Relaxed surfaces of LaYO3 (Pnma)

Miller indices refer to the conventional cell with roughly a = 6.1 Å, b = 8.6 Å, c = 5.9 Å. A slab's termination, or an adsorbate's site, needn't be the most stable one. Unless it was free, the lattice is the bulk crystal's, which may come from another functional.

A (131) slab (20 La, 60 O and 20 Y atoms), relaxed in r2SCAN+rVV10 with the first 40 atoms held:
100
Lattice="8.4488 0 0 3.7823 15.246 0 0 0 28.5672" pbc="T T F"
O 6.181 11.321 11.982
O 6.475 1.295 12.188
O 9.008 3.302 12.247
La 10.185 13.759 12.2
La 5.833 13.649 12.274
O 3.437 5.658 12.52
O 4.636 8.522 12.453
Y 4.372 1.217 12.942
Y 8.596 1.217 12.942
O 7.89 9.158 13.431
O 9.089 12.021 13.365
La 6.693 4.031 13.611
O 11.967 14.378 13.638
O 2.268 1.139 13.697
La 2.341 3.921 13.685
O 6.345 6.359 13.903
O 3.808 11.112 13.974
Y 4.224 7.086 14.117
Y 8.449 7.086 14.117
O 4.641 3.061 14.261
O 2.104 7.814 14.332
O 6.181 13.034 14.538
La 10.204 10.142 14.624
La 6.108 10.252 14.55
O 8.713 15.041 14.597
O 9.008 5.015 14.803
O 7.808 2.151 14.87
Y 4.077 12.956 15.292
Y 8.301 12.956 15.292
O 5.012 8.514 15.715
O 3.813 5.65 15.782
La 6.713 0.414 16.035
La 2.616 0.524 15.961
O 7.89 10.871 15.988
O 10.422 12.877 16.047
O 2.268 2.851 16.253
O 8.179 7.605 16.324
Y 4.372 3.579 16.468
Y 8.596 3.579 16.468
O 4.346 14.799 16.611
O 3.462 12.468 8.018
O 4.026 1.006 8.882
La 10.741 11.059 9.089
La 6.198 11.045 9.207
O 8.209 2.664 9.382
Y 3.905 14.045 9.403
O 6.053 13.343 9.506
Y 8.094 14.193 9.488
O 4.286 10.059 9.694
O 2.185 4.42 9.831
O 10.269 14.735 9.785
La 2.143 2.006 9.858
O 8.652 11.962 9.858
La 6.16 1.842 9.973
O 4.37 6.86 10.13
O 7.341 9.282 10.163
Y 8.562 4.538 10.558
Y 4.176 4.782 10.673
O 3.428 12.583 10.948
O 0.943 0.24 10.996
O 6.372 4.608 11.054
La 6.354 7.488 11.243
O 3.933 2.64 11.267
La 2.456 7.54 11.275
O 10.416 9.849 11.442
O 7.903 14.598 11.6
O 8.741 6.562 11.658
Y 8.315 10.569 11.757
Y 4.055 10.577 11.877
O 6.491 4.367 16.448
O 4.776 11.409 16.683
O 10.577 9.69 16.946
La 1.977 6.772 17.014
O 4.804 1.466 17.078
La 6.192 6.561 17.055
O 7.513 13.903 17.211
Y 4.305 9.425 17.51
O 7.877 1.922 17.848
Y 8.438 9.434 17.884
O 9.404 4.941 18.02
O 4.076 7.355 18.261
La 6.387 12.091 18.291
La 10.622 12.346 18.299
O 6.286 9.664 18.373
O 10.311 14.641 18.535
O 4.207 4.339 18.55
Y 4.089 15.194 18.719
Y 4.477 0.268 18.839
O 2.298 0.799 18.838
O 9.27 7.661 18.927
O 8.669 11.409 18.909
O 4.348 13.048 19.157
La 6.509 3.192 19.288
La 2.313 3.127 19.52
O 6.531 5.737 19.488
Y 4.316 6.008 19.857
Y 8.808 5.794 19.951
O 4.753 1.972 20.093
O 8.559 3.561 20.322
O 2.459 5.31 20.601

A (112) slab (20 La, 60 O and 20 Y atoms), relaxed in r2SCAN+rVV10 with the first 32 atoms held:
100
Lattice="10.4385 0 0 -3.3615 11.4939 0 0 0 27.692" pbc="T T F"
La 5.086 10.419 11.699
O 5.741 0.291 12.303
Y 3.45 3.87 12.283
O 1.159 7.449 12.263
Y 1.769 9.617 12.283
O -0.61 4.974 12.934
La -1.548 8.814 12.866
La -0.221 2.642 13.119
O 1.47 0.057 13.239
O 3.661 5.908 13.177
O 8.835 0.547 13.371
O 3.704 9.195 13.418
Y 6.9 1.745 13.544
Y 5.219 7.492 13.544
O 4.965 2.944 13.717
O 6.735 5.79 13.67
O 1.892 3.434 13.849
O 6.778 9.076 13.911
La 3.583 0.849 13.969
La 1.548 6.17 14.222
O 0.61 10.011 14.154
O 8.059 3.2 14.786
Y 8.669 5.368 14.806
O -1.159 7.536 14.826
Y 6.988 11.115 14.806
La 5.352 4.566 15.389
O 6.29 0.726 15.457
La 3.317 9.887 15.642
O 0.122 1.66 15.701
O 5.008 7.303 15.762
O 0.165 4.946 15.941
O 1.935 7.792 15.894
O 5.564 9.461 7.936
La -1.364 6.109 8.026
O -0.418 2.013 8.112
O -2.026 8.299 8.119
O 1.614 10.819 8.344
La 6.937 11.251 8.265
O 3.614 3.093 8.602
Y 3.589 10.014 8.601
Y 5.155 4.654 8.733
O 4.449 6.804 8.774
O 2.093 0.29 8.958
O 7.061 5.859 8.959
La -0.178 9.413 8.998
O 0.424 7.089 9.067
O 6.445 2.876 9.163
La 1.416 3.034 9.254
Y 6.485 7.989 9.346
O 8.026 0.139 9.574
La 4.776 1.316 9.68
Y 8.499 2.363 9.746
O -0.977 4.507 9.691
O 3.096 9.264 10.513
O 7.149 10.133 10.461
La 3.359 6.851 10.689
O 0.105 1.844 10.927
O 1.905 4.757 10.894
O 4.932 4.799 10.861
Y 0.037 6.002 11.025
Y 1.604 0.219 11.086
O -0.184 10.052 11.244
O -1.891 7.182 11.251
La 7.242 5.101 11.424
O 5.461 7.875 11.383
O 3.157 1.813 11.45
O 7.924 2.894 11.876
Y 1.652 3.179 16.012
Y 0.018 8.985 15.967
O -1.879 10.201 16.244
O 3.208 1.617 16.321
La 7.151 8.148 16.309
O 5.492 10.595 16.389
La 8.384 1.87 16.631
O 3.218 4.812 16.574
O 7.486 5.777 16.695
O 1.055 10.467 17.345
Y 5.249 1.094 17.45
O 5.794 3.295 17.457
Y 3.608 6.912 17.492
O -0.616 7.967 17.936
La 2.126 0.065 18.125
La -0.027 5.679 18.097
O 3.618 9.042 18.15
O 7.207 0.588 18.329
O 1.251 3.387 18.523
O 8.761 3.432 18.467
Y 5.285 10.452 18.495
Y 7.012 4.922 18.563
O 6.808 8.818 18.567
La 3.641 3.756 18.704
O 4.969 5.665 18.838
O 1.854 6.749 18.919
O -0.166 0.566 18.982
O 3.782 1.522 19.074
La 1.418 9.04 19.101
Y -0.276 2.498 19.614
Y -1.938 8.226 19.62
O 8.569 6.065 19.706
O -0.635 9.919 19.895

A (112) slab (28 La, 84 O and 28 Y atoms), relaxed in r2SCAN+rVV10 with the first 32 atoms held:
140
Lattice="10.4385 0 0 -3.3615 11.4939 0 0 0 32.7383" pbc="T T F"
La 1.548 6.17 14.222
O 8.059 3.2 14.786
Y 8.669 5.368 14.806
O -1.159 7.536 14.826
Y 6.988 11.115 14.806
La 5.352 4.566 15.389
O 6.29 0.726 15.457
La 3.317 9.887 15.642
O 0.122 1.66 15.701
O 5.008 7.303 15.762
O 0.165 4.946 15.941
O 1.935 7.792 15.894
Y 1.681 3.244 16.067
Y 0 8.991 16.067
O 3.196 1.541 16.193
O -1.935 10.19 16.24
O 3.239 4.828 16.434
O 5.43 10.679 16.372
La 7.121 8.094 16.492
La 8.448 1.922 16.745
O 7.51 5.762 16.677
Y 5.131 1.12 17.329
O 5.741 3.288 17.349
Y 3.45 6.867 17.329
O 1.159 10.446 17.309
La 1.814 0.317 17.913
O -0.61 7.971 17.981
La -0.221 5.639 18.165
O 3.661 8.905 18.224
O 1.47 3.054 18.286
O 8.835 3.543 18.417
O 7.066 0.698 18.464
O 5.604 9.429 7.963
O -0.384 1.961 8.104
La -1.315 6.083 8.053
O -1.987 8.271 8.114
La 6.99 11.213 8.308
O 1.636 10.763 8.379
O 3.617 3.066 8.591
Y 3.622 9.976 8.618
Y 5.158 4.619 8.734
O 4.466 6.786 8.797
O 7.075 5.788 8.903
O 2.133 0.25 9.036
O 0.487 7.077 9.081
La -0.165 9.377 9.056
O 6.438 2.829 9.165
La 1.441 2.976 9.298
Y 6.527 7.924 9.328
O 8.079 0.103 9.578
La 4.752 1.273 9.674
Y 8.512 2.339 9.697
O -0.89 4.449 9.691
O 7.218 10.048 10.515
O 3.162 9.259 10.555
La 3.39 6.845 10.715
O 0.074 1.753 10.928
O 1.953 4.758 10.89
O 4.949 4.795 10.872
Y 0.101 5.974 11.022
O -1.899 7.097 11.043
Y 1.614 0.171 11.185
O -0.196 9.99 11.321
O 3.112 1.826 11.418
La 7.231 5.095 11.44
O 5.539 7.832 11.388
La 5.151 10.378 11.678
O 7.946 2.892 11.835
O 5.637 0.347 12.236
Y 3.479 3.845 12.288
O 1.161 7.476 12.296
Y 1.805 9.649 12.325
La -1.675 8.609 12.741
O -0.592 5.058 12.958
La -0.301 2.676 13.063
O 3.68 5.88 13.315
O 8.826 0.503 13.4
Y 6.888 1.733 13.419
O -1.843 11.445 13.352
Y 5.226 7.485 13.547
O 3.746 9.212 13.459
O 4.996 2.966 13.746
O 6.778 5.838 13.695
La 3.655 0.822 13.923
O 1.883 3.494 13.874
O 6.798 9.021 14.049
O 0.872 10.071 14.316
Y 6.886 4.727 18.525
Y 5.205 10.487 18.545
O 4.952 5.934 18.805
O 6.71 8.827 18.812
O 10.149 0.58 19.039
La 3.595 3.862 19.049
O 1.924 6.416 18.973
O 4.063 1.534 19.266
La 1.583 9.187 19.255
Y -1.765 8.357 19.819
Y -0.027 2.668 19.858
O 7.854 6.273 19.864
O -1.189 10.536 19.902
La 5.381 7.523 20.416
O 6.262 3.716 20.529
La 6.675 1.346 20.654
O 0.009 4.752 20.653
O 4.961 10.34 20.838
O 0.17 7.917 20.925
Y 3.37 0.491 21.051
Y 1.636 6.16 21.108
O 1.928 10.761 21.075
O 1.49 1.728 21.297
O 3.173 4.556 21.347
La 7.129 11.138 21.349
O 8.835 2.147 21.416
O 3.223 7.785 21.647
La 8.297 4.854 21.661
O 7.509 8.78 21.746
O 4.39 1.952 22.452
Y 5.218 4.064 22.52
O 5.784 6.269 22.518
Y 3.613 9.896 22.563
O -0.618 10.965 23
La -0.027 8.68 23.098
O 6.99 0.534 23.234
La 2.13 2.995 23.257
O 7.189 3.593 23.398
Y 8.643 1.964 23.525
O -1.682 6.418 23.466
O 10.197 0.356 23.617
O 1.24 6.399 23.559
Y 7.02 7.903 23.598
La 3.641 6.767 23.775
O 4.986 8.653 23.913
O -0.162 3.566 24.027
O 1.851 9.702 23.996
O 3.742 4.515 24.128
La 4.796 0.496 24.176
Y -0.292 5.506 24.638
O -1.853 9.029 24.744
Y -1.943 11.19 24.686
O 2.734 1.373 25.001

A (140) slab (24 La, 72 O and 24 Y atoms), relaxed in r2SCAN+rVV10 with the first 40 atoms held:
120
Lattice="5.8691 0 0 0 25.749 0 0 0 26.9829" pbc="T T F"
O 4.059 9.981 11.826
O 5.108 1.901 11.87
La 3.027 14.829 11.889
O 4.745 19.603 11.926
Y 0 8.679 11.989
Y 0 21.553 11.989
La 2.842 2.529 12.089
O 0.761 15.456 12.108
O 1.124 23.504 12.052
O 1.81 7.376 12.152
O 4.745 12.85 12.828
O 3.695 4.77 12.872
La 5.777 17.697 12.89
O 4.059 22.472 12.927
Y 2.935 11.548 12.991
Y 2.935 24.422 12.991
O 1.81 0.624 13.054
La 0.092 5.398 13.091
O 2.174 18.325 13.109
O 1.124 10.245 13.154
O 4.059 15.719 13.829
O 5.108 7.639 13.874
La 3.027 20.566 13.892
O 4.745 25.34 13.929
Y 0 1.542 13.992
Y 0 14.417 13.992
O 1.124 3.493 14.056
La 2.842 8.267 14.093
O 0.761 21.194 14.111
O 1.81 13.114 14.155
O 4.745 18.588 14.831
O 4.059 2.46 14.93
O 3.695 10.508 14.875
La 5.777 23.435 14.893
Y 2.935 4.411 14.994
Y 2.935 17.286 14.994
O 1.81 6.362 15.057
La 0.092 11.136 15.094
O 2.174 24.063 15.113
O 1.124 15.983 15.157
O 4.881 8.249 8.044
O 1.542 11.651 7.961
Y 0.065 10.158 8.099
O 5.275 16.918 8.113
O 1.158 21.308 8.114
O 3.75 23.792 8.055
La 2.801 3.333 8.223
O 0.707 4.069 8.176
Y 5.736 23.028 8.174
La 3.142 16.966 8.387
O 4.312 1.616 8.658
La 5.856 6.383 8.904
Y 2.903 12.893 9.012
O 3.573 19.206 8.985
Y 3.028 25.612 9.027
O 4.337 11.124 9.067
La 5.864 19.488 9.142
O 2.149 6.897 9.196
O 2.112 14.998 9.169
O 1.092 24.433 9.193
La 2.734 22.21 9.728
O 3.993 4.284 9.818
La 3.148 9.038 9.796
O 1.748 1.656 9.895
Y 5.762 2.922 9.913
Y 0.116 15.74 9.881
O 5.028 21.889 9.878
O 4.74 13.889 10.011
O 0.822 9.641 10.072
O 1.15 17.754 10.197
O 4.078 16.763 10.817
O 4.749 7.098 10.86
La 5.754 11.985 10.925
O 3.732 24.913 10.904
Y 2.904 5.85 11.016
O 2.198 12.578 11.066
Y 2.912 18.704 11.071
O 1.764 20.607 11.098
O 1.154 4.407 11.154
La 0.141 25.384 11.153
La 3.076 0.581 15.83
O 4.088 21.557 15.829
O 4.699 5.357 15.885
Y 5.846 7.26 15.912
O 5.132 13.387 15.917
Y 5.839 20.114 15.967
O 0.797 1.051 16.079
La 2.819 13.979 16.058
O 1.814 18.866 16.123
O 1.144 9.201 16.166
O 4.084 8.21 16.786
O 3.756 16.323 16.911
O 1.805 12.075 16.971
O 2.093 4.076 17.105
Y 3.05 10.224 17.102
Y 2.828 23.042 17.07
O 4.683 24.309 17.088
La 0.214 16.926 17.187
O 1.058 21.68 17.165
La 5.668 3.754 17.255
O 4.027 1.531 17.79
La 2.929 6.476 17.841
O 5.047 10.966 17.813
O 5.083 19.067 17.787
O 1.402 14.84 17.916
Y 0.094 0.352 17.956
O 0.639 6.758 17.998
Y 5.837 13.071 17.971
La 2.922 19.582 18.079
O 1.378 24.348 18.325
La 0.208 8.998 18.596
Y 2.801 2.936 18.809
O 3.642 21.895 18.807
La 5.736 22.632 18.76
O 0.815 2.172 18.928
O 4.092 4.656 18.869
O 2.34 9.046 18.87
Y 3 15.806 18.884
O 1.946 17.715 18.939
O 4.477 14.313 19.022

A (231) slab (24 La, 72 O and 24 Y atoms), relaxed in r2SCAN+rVV10 with the first 47 atoms held:
120
Lattice="11.9753 0 0 -2.6685 12.9461 0 0 0 28.5276" pbc="T T F"
O -0.821 10.619 11.938
O 4.236 6.34 12.109
La 9.183 0.526 12.179
O 0.177 4.698 12.166
O 5.234 0.419 12.338
O 1.471 7.718 12.427
La 2.886 0.176 12.57
O 2.113 2.383 12.897
O 7.093 7.304 12.89
Y 3.269 11.317 12.894
Y 9.257 11.317 12.894
La 6.32 9.511 13.217
O 7.735 1.97 13.36
O 3.972 9.268 13.45
O 9.03 4.989 13.621
La 0.023 9.162 13.608
O 4.97 3.348 13.678
O 7.359 12.015 13.849
O 10.946 2.401 13.891
Y 3.165 7.208 13.87
Y 9.153 7.208 13.87
La 6.306 5.254 14.132
O 9.276 9.427 14.119
O 1.359 11.068 14.062
O 2.357 5.148 14.29
O -1.405 12.447 14.38
La 0.01 4.905 14.523
Y 3.061 3.099 14.846
Y 9.049 3.099 14.846
O -0.763 7.112 14.85
O 4.217 12.033 14.843
La 6.112 1.294 15.169
O 4.859 6.698 15.313
O 3.764 1.051 15.402
La -0.185 0.944 15.561
O 2.094 8.077 15.63
O 6.153 9.718 15.574
O 7.151 3.797 15.802
O 8.07 7.13 15.843
Y 0.288 11.937 15.822
Y 6.276 11.937 15.822
O 1.151 2.851 16.015
O 9.068 1.21 16.071
La 3.43 9.983 16.084
O -0.519 9.877 16.243
O 10.362 4.229 16.332
La 9.109 9.633 16.476
O 10.721 1.424 7.922
O 4.837 0.918 8.201
La -0.568 3.485 8.642
O 5.045 11.943 8.62
Y 8.8 0.89 8.778
O -1.874 10.769 9.106
Y 3.258 1.859 9.166
La -2.508 12.904 9.435
O 10.771 5.398 9.522
O 1.14 2.448 9.727
La 3.126 12.643 9.725
O 0.007 8.494 9.845
O 8.098 6.754 9.986
Y 0.129 10.603 10.016
Y 6.158 10.64 10.02
O 7.259 12.585 10.031
O 2.191 6.082 10.103
O 0.19 12.911 10.148
La 9.455 8.591 10.204
O 7.423 1.372 10.409
O 5.282 8.62 10.37
O 10.206 2.695 10.561
O 4.245 2.949 10.624
La 2.984 8.23 10.666
Y 0.159 6.542 10.833
O 2.301 10.569 10.789
Y 6.223 6.681 10.985
La 9.164 4.902 11.227
O 7.926 10.055 11.376
La 2.873 4.513 11.706
O 6.799 4.628 11.655
O 0.082 0.287 11.757
Y 6.086 2.542 11.831
O 5.226 11.433 11.775
Y 0.069 2.491 11.944
O 10.26 7.246 11.929
Y 6.172 7.831 16.749
O 4.079 3.774 16.83
Y 0.236 7.79 16.905
O 8.274 11.817 16.886
O 0.918 5.697 17.148
O 1.981 11.459 17.206
La 3.245 5.931 17.251
La 8.864 5.67 17.607
O -0.917 12.717 17.563
O 6.006 1.526 17.707
Y 6.167 3.716 17.663
O 5.107 11.989 17.727
Y 0.216 3.668 17.778
O 4.354 8.667 17.753
O 10.174 7.767 17.933
O 11.234 1.628 17.996
O 6.286 5.919 17.961
La 3.136 1.693 18.074
O 7.516 9.013 18.295
La 8.911 1.439 18.354
O 8.13 3.6 18.648
O 1.274 8.75 18.729
Y 3.14 12.481 18.713
Y 9.093 12.54 18.773
O 1.858 3.129 18.978
La 0.259 10.85 18.952
La 5.969 10.566 19.397
O 3.777 6.399 19.452
O -2.01 10.584 19.481
Y 3.303 8.547 19.636
Y 9.137 8.494 19.601
O 1.182 12.881 19.555
O 7.14 12.586 19.719
O 3.656 10.722 19.881
O 8.321 6.595 19.969
La 6.026 6.449 20.228
O 5.45 8.506 20.585

A (110) slab (12 La, 36 O and 12 Y atoms), relaxed in r2SCAN+rVV10:
60
Lattice="5.8691 0 0 0 10.4385 0 0 0 30.9586" pbc="T T F"
La 2.889 8.626 8.125
O 3.91 0.224 8.369
O 0.72 8.908 8.431
O 2.152 6.414 8.732
Y 0.158 6.96 9.419
Y 2.974 1.796 9.463
O 4.138 8.177 10.016
O 5.112 5.159 10.247
La 5.633 10.217 10.23
O 2.011 3.39 10.624
O 4.659 1.953 10.693
O 2.106 0.308 10.751
La 2.938 5.572 10.774
O 1.081 7.684 11.204
Y 0.04 3.594 11.624
Y 2.882 8.853 11.88
O 4.698 9.971 12.422
O 3.645 6.921 12.741
La 3.036 1.792 12.807
O 1.049 5.138 12.993
O 4.116 3.861 13.05
O 0.758 2.1 13.266
La 0.033 7.253 13.335
O 1.77 9.386 13.68
Y 5.866 0.174 14.237
Y 2.895 5.377 14.217
O 4.106 1.408 14.872
La 5.75 3.535 15.121
O 5.101 8.704 15.232
O 4.729 5.67 15.476
O 1.795 6.891 15.483
O 2.166 3.857 15.727
La 2.816 9.027 15.838
O 1.172 0.715 16.087
Y 2.931 1.95 16.722
Y 5.83 7.184 16.742
O 4.704 3.175 17.278
La 2.968 5.308 17.623
O 3.693 0.023 17.693
O 1.182 8.701 17.908
O 3.983 7.424 17.966
La 0.102 0.331 18.152
O 0.711 5.641 18.218
O 1.763 2.591 18.536
Y 5.816 3.709 19.079
Y 2.974 8.967 19.334
O 4.016 4.878 19.755
O 5.04 1.815 20.208
La 0.003 6.99 20.185
O 1.724 0.17 20.266
O 4.946 9.172 20.335
La 2.698 2.344 20.728
O 2.178 7.403 20.711
O 1.203 4.384 20.943
Y 0.04 0.328 21.496
Y 3.092 5.602 21.54
O 5.087 6.148 22.227
O 3.654 3.654 22.527
O 0.975 1.899 22.59
La 5.823 3.936 22.834

A (203) slab (28 La, 84 O and 28 Y atoms), relaxed in r2SCAN+rVV10 with the first 54 atoms held:
140
Lattice="8.4868 0 0 0 21.6844 0 0 0 27.7472" pbc="T T F"
La 6.365 4.005 11.702
Y 0 14.641 11.945
Y 4.243 14.641 11.945
La 2.122 3.593 12.187
O 0.583 5.397 12.253
O 3.66 5.397 12.253
O 6.365 18.07 12.322
La 6.365 8.248 12.68
O 4.827 20.959 12.704
O 7.904 20.959 12.704
O 2.122 1.135 12.755
O 6.365 14.75 12.779
O 0.583 16.61 12.83
O 3.66 16.61 12.83
Y 0 18.785 12.767
Y 4.243 18.785 12.767
La 2.122 7.637 12.854
O 2.122 19.5 13.212
O 4.827 10.489 13.281
O 7.904 10.489 13.281
La 6.365 12.292 13.347
Y 0 1.244 13.59
Y 4.243 1.244 13.59
La 2.122 11.88 13.832
O 0.583 13.684 13.898
O 3.66 13.684 13.898
O 6.365 4.673 13.967
O 4.827 7.562 14.349
O 7.904 7.562 14.349
La 6.365 16.536 14.325
O 6.365 1.353 14.424
Y 0 5.388 14.412
Y 4.243 5.388 14.412
O 2.122 9.422 14.4
O 0.583 3.213 14.475
O 3.66 3.213 14.475
La 2.122 15.924 14.499
O 2.122 6.102 14.857
O 4.827 18.776 14.926
O 7.904 18.776 14.926
La 6.365 20.579 14.992
Y 0 9.531 15.235
Y 4.243 9.531 15.235
O 0.583 0.287 15.543
O 3.66 0.287 15.543
La 2.122 20.167 15.477
O 6.365 12.96 15.612
La 6.365 3.138 15.97
O 4.827 15.849 15.994
O 7.904 15.849 15.994
O 2.122 17.709 16.045
O 6.365 9.64 16.069
Y 0 13.675 16.057
Y 4.243 13.675 16.057
O 2.122 18.796 8.402
O 6.365 19.011 8.646
Y 0.086 19.527 8.73
Y 4.157 19.527 8.73
O 0.7 10.823 9.046
O 3.543 10.823 9.046
O 6.365 1.483 9.148
La 2.122 8.935 9.223
O 2.122 6.591 9.364
Y 4.306 2.163 9.502
Y 8.424 2.163 9.502
La 6.365 13.52 9.541
La 2.122 12.494 9.62
O 0.238 21.414 9.632
O 4.006 21.414 9.632
O 4.685 4.219 9.804
O 8.045 4.219 9.804
O 4.936 15.315 9.888
O 7.794 15.315 9.888
O 2.122 2.105 10.108
La 6.365 17.165 10.225
Y 0.063 6.215 10.302
Y 4.18 6.215 10.302
La 2.122 16.983 10.527
O 0.224 18.392 10.514
O 4.02 18.392 10.514
O 6.365 9.801 10.844
La 6.365 0.013 11.029
O 6.365 6.453 11
O 2.122 14.659 10.984
O 0.607 8.349 11.061
O 3.636 8.349 11.061
Y 4.382 10.495 11.109
Y 8.349 10.495 11.109
O 4.894 12.699 11.083
O 7.836 12.699 11.083
La 2.122 21.421 11.089
O 2.122 11.234 11.491
O 4.851 2.029 11.588
O 7.879 2.029 11.588
O 0.688 11.554 15.972
O 3.555 11.554 15.972
La 2.122 2.622 16.243
O 2.122 14.47 16.44
O 4.907 5.157 16.561
O 7.823 5.157 16.561
La 6.365 7.303 16.715
Y 4.283 17.819 16.877
Y 8.447 17.819 16.877
O 0.27 8.318 17.051
O 3.974 8.318 17.051
La 2.122 6.825 17.315
O 6.365 21.161 17.254
Y 0.135 0.264 17.721
Y 4.108 0.264 17.721
O 0.665 19.755 17.685
O 3.578 19.755 17.685
O 4.862 2.365 17.785
O 7.869 2.365 17.785
O 6.365 17.864 17.778
O 2.122 0.972 17.944
O 2.122 4.277 17.863
La 6.365 11.13 17.877
La 2.122 11.023 17.957
La 6.365 15.401 18.169
O 4.484 14.155 18.253
O 8.246 14.155 18.253
Y 4.34 4.535 18.554
Y 8.39 4.535 18.554
La 2.122 15.247 18.57
O 6.365 8.576 18.737
O 4.356 10.802 18.877
O 8.374 10.802 18.877
O 0.733 17.131 18.887
O 3.51 17.131 18.887
O 0.433 6.468 19.127
O 3.811 6.468 19.127
O 2.122 9.027 19.079
Y 0.002 8.598 19.228
Y 4.241 8.598 19.228
La 2.122 18.918 19.248
La 6.365 19.92 19.198
O 6.365 4.097 19.533
La 6.365 1.816 19.625
O 4.94 21.566 19.756
O 7.791 21.566 19.756

A (241) slab (28 La, 84 O and 28 Y atoms), relaxed in r2SCAN+rVV10 with the first 56 atoms held:
140
Lattice="13.2182 0 0 -5.5887 13.7309 0 0 0 28.0664" pbc="T T F"
La 6.551 9.425 11.846
O 0.142 11.837 11.907
Y 8.006 5.747 12.039
Y 5.212 12.612 12.039
La 9.462 2.068 12.232
O -2.936 13.388 12.171
O 3.063 13.14 12.366
O -0.51 8.653 12.453
O 10.155 5.941 12.629
La -2.828 8.298 12.732
O 2.936 5.693 12.824
O 5.956 1.23 12.892
O 7.864 3.68 12.923
Y -1.209 4.686 12.873
O 4.845 8.143 12.855
Y -4.003 11.552 12.873
La 0.41 1.074 13.014
O 0.646 3.432 13.118
O 11.311 0.719 13.293
O 2.148 9.964 13.38
La 1.339 7.304 13.514
O 8.148 9.716 13.575
Y 2.794 3.626 13.707
Y 0 10.491 13.707
O 5.07 11.266 13.839
La -1.339 13.678 13.9
O -2.148 11.018 14.034
O 7.496 6.532 14.121
O 4.943 3.819 14.297
La 5.179 6.177 14.4
Y 6.798 2.565 14.541
O 10.943 3.571 14.492
O -0.367 6.021 14.523
Y 4.003 9.43 14.541
O 2.652 1.559 14.59
O -4.845 12.84 14.56
La 2.828 12.684 14.682
O 8.652 1.311 14.785
O -3.063 7.842 15.048
O 0.51 12.329 14.961
La 9.345 5.183 15.182
O 2.936 7.594 15.243
Y 10.801 1.504 15.375
Y 8.006 8.37 15.375
O -0.142 9.145 15.507
La 6.667 11.557 15.568
O 5.858 8.897 15.702
O 2.284 4.41 15.789
O -0.269 1.698 15.965
La -0.033 4.055 16.068
Y 1.586 0.444 16.209
O 5.731 1.45 16.16
O 7.639 3.9 16.19
Y -1.209 7.309 16.209
O 3.162 10.718 16.227
O 5.07 13.168 16.258
O 5.701 12.007 7.981
O 8.052 7.495 8.134
O 10.041 2.046 8.318
La 4.008 13.41 8.613
Y 5.501 9.998 8.762
Y 8.203 3.108 8.913
O 6.2 3.815 8.953
O -0.468 4.12 8.974
La 6.529 6.196 9
O -3.337 12.775 9.211
Y 11.939 2.203 9.536
Y 9.121 8.736 9.485
O 7.426 10.193 9.548
La 7.673 12.559 9.511
O 2.273 12.481 9.616
O 5.198 8.021 9.651
O 0.29 10.019 9.69
O 3.203 5.31 9.779
La -2.197 5.427 9.769
O -2.137 7.7 9.795
O 8.677 4.929 9.93
O 4.875 0.276 10.112
La -1.382 11.55 10.161
O 11.111 0.211 10.253
Y 2.835 0.838 10.38
O 0.623 1.425 10.426
Y -0.023 8.053 10.43
O 7.822 1.849 10.53
La 1.477 4.29 10.502
O 4.743 10.825 10.612
La 2.268 10.513 11.033
Y 3.898 6.869 11.101
O 2.059 8.075 11.119
La 5.507 3.255 11.165
O 11.131 3.333 11.211
O -0.218 5.872 11.238
O 8.217 7.808 11.191
O -3.139 10.238 11.162
Y 1.174 13.701 11.166
O 5.883 5.571 11.404
O 3.234 2.761 11.54
O 7.368 12.133 11.781
La -2.364 10.519 16.282
O -2.174 12.962 16.479
O 8.487 10.184 16.667
La 4.308 3.082 16.842
O -2.169 5.397 16.828
O 4.966 5.678 16.873
O 7.869 6.968 17.101
Y 2.806 6.241 17.171
La 1.491 9.368 17.199
Y -0.009 13.042 17.157
O 0.656 6.925 17.34
O 2.185 13.334 17.417
O 10.245 2.416 17.479
O -0.284 10.923 17.493
La 7.959 1.863 17.697
O 2.532 1.873 17.876
Y 6.918 5.076 17.859
O -2.101 8.681 17.897
Y 4.063 12.196 17.906
O -5.038 13.014 17.881
La 5.577 8.494 17.95
O 5.851 10.844 17.953
O 3.362 8.111 18.197
O 6.069 3.145 18.404
O -0.385 3.444 18.45
La 12.138 0.931 18.573
Y 10.768 4.353 18.671
Y 7.978 10.811 18.679
La 9.401 7.433 18.888
O 8.758 5.062 19.017
O 2.143 5.184 19.082
Y 1.507 3.129 19.323
O -0.848 12.832 19.301
La -3.022 13.495 19.322
O 4.792 13.642 19.268
O 7.556 8.796 19.355
Y -1.054 10.574 19.392
O -3.211 11.16 19.451
La 0.377 6.846 19.621
O 0.51 9.089 19.59
O -1.76 6.15 19.74
O 0.894 1.246 20.151
